Relaxed surfaces of Cd2In2O5 (R3m)

Miller indices refer to the conventional cell with roughly a = 3.5 Å, c = 36.9 Å. A slab's termination, or an adsorbate's site, needn't be the most stable one. Unless it was free, the lattice is the bulk crystal's, which may come from another functional.

A (11-20) slab (10 Cd, 10 In and 25 O atoms), relaxed in r2SCAN:
45
Lattice="6.1357 0 0 2.0452 12.1557 0 0 0 21.4649" pbc="T T F"
O 4.108 0.909 6.933
O 3.865 4.993 6.918
O 6.248 3.335 7.017
In 4.224 2.967 7.078
Cd 5.927 5.681 7.239
Cd 7.941 12 7.28
O 2.311 9.934 7.421
O 5.873 7.893 7.521
In 4.128 8.972 7.687
Cd 3.079 0.26 8.836
O 0.957 0.82 8.797
In 1.033 2.998 8.827
O 3.126 2.864 8.905
Cd 3.123 5.701 8.862
O 1.03 5.163 8.97
In 7.187 8.969 9.019
O 5.218 10.172 9.066
O 3.045 7.913 9.167
Cd 0.07 0.151 10.732
O 4.092 0.777 10.732
O 6.25 2.847 10.732
In 4.151 2.921 10.732
O 4.115 5.052 10.732
Cd 6.147 5.884 10.732
O 6.123 8.084 10.732
In 4.117 9.099 10.732
O 2.11 10.07 10.732
O 3.045 7.913 12.297
In 7.187 8.969 12.445
O 5.218 10.172 12.399
O 1.03 5.163 12.495
Cd 3.079 0.26 12.629
O 3.126 2.864 12.56
In 1.033 2.998 12.638
Cd 3.123 5.701 12.603
O 0.957 0.82 12.668
In 4.128 8.972 13.778
O 5.873 7.893 13.944
O 2.311 9.934 14.044
Cd 5.927 5.681 14.226
Cd 7.941 12 14.185
In 4.224 2.967 14.387
O 6.248 3.335 14.447
O 4.108 0.909 14.532
O 3.865 4.993 14.547

A (11-20) slab with H added as an adsorbate (10 Cd, 1 H, 10 In and 25 O atoms), relaxed in r2SCAN with the first 27 atoms held:
46
Lattice="6.1357 0 0 2.0452 12.1557 0 0 0 21.4649" pbc="T T F"
O 4.108 0.909 5.683
O 3.865 4.993 5.668
In 4.224 2.967 5.828
O 6.248 3.335 5.767
Cd 5.927 5.681 5.989
Cd 7.941 12 6.03
O 2.311 9.934 6.171
O 5.873 7.893 6.271
In 4.128 8.972 6.437
O 0.957 0.82 7.547
Cd 3.079 0.26 7.586
In 1.033 2.998 7.577
Cd 3.123 5.701 7.612
O 3.126 2.864 7.655
O 1.03 5.163 7.72
In 7.187 8.969 7.769
O 5.218 10.172 7.816
O 3.045 7.913 7.917
Cd 0.07 0.151 9.482
O 4.092 0.777 9.482
O 6.25 2.847 9.482
In 4.151 2.921 9.482
O 4.115 5.052 9.482
Cd 6.147 5.884 9.482
O 6.123 8.084 9.482
In 4.117 9.099 9.482
O 2.11 10.07 9.482
O 3.048 7.91 11.061
Cd 3.08 5.735 11.239
In 7.182 8.967 11.181
O 5.209 10.133 11.176
Cd 3.045 0.194 11.336
O 3.133 2.983 11.348
O 1.025 5.151 11.253
In 1.013 3.006 11.389
O 0.947 0.861 11.468
In 4.113 8.962 12.566
O 5.849 7.847 12.736
O 2.266 9.874 12.822
Cd 7.928 11.927 12.915
Cd 5.941 5.724 12.965
In 4.192 2.83 13.141
O 6.12 3.487 13.18
O 4.06 0.803 13.28
O 3.698 4.953 13.425
H 3.164 5.293 14.152

A (11-20) slab with H added as an adsorbate (10 Cd, 1 H, 10 In and 25 O atoms), relaxed in r2SCAN with the first 27 atoms held:
46
Lattice="6.1357 0 0 2.0452 12.1557 0 0 0 21.4649" pbc="T T F"
O 4.108 0.909 5.683
O 3.865 4.993 5.668
In 4.224 2.967 5.828
O 6.248 3.335 5.767
Cd 5.927 5.681 5.989
Cd 7.941 12 6.03
O 2.311 9.934 6.171
O 5.873 7.893 6.271
In 4.128 8.972 6.437
O 0.957 0.82 7.547
Cd 3.079 0.26 7.586
In 1.033 2.998 7.577
Cd 3.123 5.701 7.612
O 3.126 2.864 7.655
O 1.03 5.163 7.72
In 7.187 8.969 7.769
O 5.218 10.172 7.816
O 3.045 7.913 7.917
Cd 0.07 0.151 9.482
O 4.092 0.777 9.482
O 6.25 2.847 9.482
In 4.151 2.921 9.482
O 4.115 5.052 9.482
Cd 6.147 5.884 9.482
O 6.123 8.084 9.482
In 4.117 9.099 9.482
O 2.11 10.07 9.482
O 1.244 5.144 11.114
O 3.054 7.91 11.059
In 7.19 8.974 11.174
O 5.227 10.134 11.203
O 3.097 2.863 11.305
Cd 3.073 0.234 11.368
In 1.006 2.928 11.395
Cd 3.353 5.749 11.376
O 0.932 0.802 11.483
H 0.958 5.435 11.986
In 4.094 8.976 12.574
O 5.796 7.788 12.769
O 2.238 9.88 12.815
Cd 7.88 11.929 12.954
In 4.127 2.959 13.15
O 6.097 3.647 13.054
O 4.096 0.918 13.297
O 3.558 4.936 13.448
Cd 5.529 5.803 13.496

A (11-20) slab (10 Cd, 10 In and 25 O atoms), relaxed in HSE06+D4 with the first 27 atoms held:
45
Lattice="6.1357 0 0 2.0452 12.1557 0 0 0 21.4649" pbc="T T F"
O 4.108 0.909 5.683
O 3.865 4.993 5.668
In 4.224 2.967 5.828
O 6.248 3.335 5.767
Cd 5.927 5.681 5.989
Cd 7.941 12 6.03
O 2.311 9.934 6.171
O 5.873 7.893 6.271
In 4.128 8.972 6.437
O 0.957 0.82 7.547
Cd 3.079 0.26 7.586
In 1.033 2.998 7.577
Cd 3.123 5.701 7.612
O 3.126 2.864 7.655
O 1.03 5.163 7.72
In 7.187 8.969 7.769
O 5.218 10.172 7.816
O 3.045 7.913 7.917
Cd 0.07 0.151 9.482
O 4.092 0.777 9.482
O 6.25 2.847 9.482
In 4.151 2.921 9.482
O 4.115 5.052 9.482
Cd 6.147 5.884 9.482
O 6.123 8.084 9.482
In 4.117 9.099 9.482
O 2.11 10.07 9.482
O 3.044 7.914 11.031
O 5.209 10.166 11.126
O 1.03 5.159 11.228
In 7.189 8.968 11.173
Cd 3.074 0.243 11.349
O 3.119 2.872 11.283
Cd 3.106 5.708 11.322
O 0.971 0.815 11.39
In 1.042 2.993 11.361
In 4.127 8.969 12.494
O 5.865 7.899 12.663
O 2.322 9.936 12.759
Cd 5.925 5.687 12.935
Cd 7.961 11.996 12.898
In 4.239 2.961 13.079
O 6.248 3.32 13.149
O 4.132 0.91 13.213
O 3.888 4.982 13.234

A (11-20) slab with H added as an adsorbate (10 Cd, 1 H, 10 In and 25 O atoms), relaxed in HSE06+D4 with the first 27 atoms held:
46
Lattice="6.1357 0 0 2.0452 12.1557 0 0 0 21.4649" pbc="T T F"
O 4.108 0.909 5.683
O 3.865 4.993 5.668
In 4.224 2.967 5.828
O 6.248 3.335 5.767
Cd 5.927 5.681 5.989
Cd 7.941 12 6.03
O 2.311 9.934 6.171
O 5.873 7.893 6.271
In 4.128 8.972 6.437
O 0.957 0.82 7.547
Cd 3.079 0.26 7.586
In 1.033 2.998 7.577
Cd 3.123 5.701 7.612
O 3.126 2.864 7.655
O 1.03 5.163 7.72
In 7.187 8.969 7.769
O 5.218 10.172 7.816
O 3.045 7.913 7.917
Cd 0.07 0.151 9.482
O 4.092 0.777 9.482
O 6.25 2.847 9.482
In 4.151 2.921 9.482
O 4.115 5.052 9.482
Cd 6.147 5.884 9.482
O 6.123 8.084 9.482
In 4.117 9.099 9.482
O 2.11 10.07 9.482
O 3.045 7.913 11.042
O 1.028 5.146 11.231
Cd 3.06 5.752 11.198
In 7.183 8.973 11.158
O 5.2 10.124 11.159
Cd 3.046 0.176 11.309
O 3.127 2.975 11.321
O 0.963 0.855 11.441
In 1.024 3.001 11.363
In 4.11 8.953 12.535
O 5.83 7.839 12.721
O 2.276 9.874 12.789
Cd 5.954 5.721 12.934
Cd 7.958 11.925 12.89
In 4.204 2.824 13.085
O 6.119 3.48 13.127
O 4.094 0.806 13.22
O 3.709 4.942 13.373
H 3.181 5.278 14.102
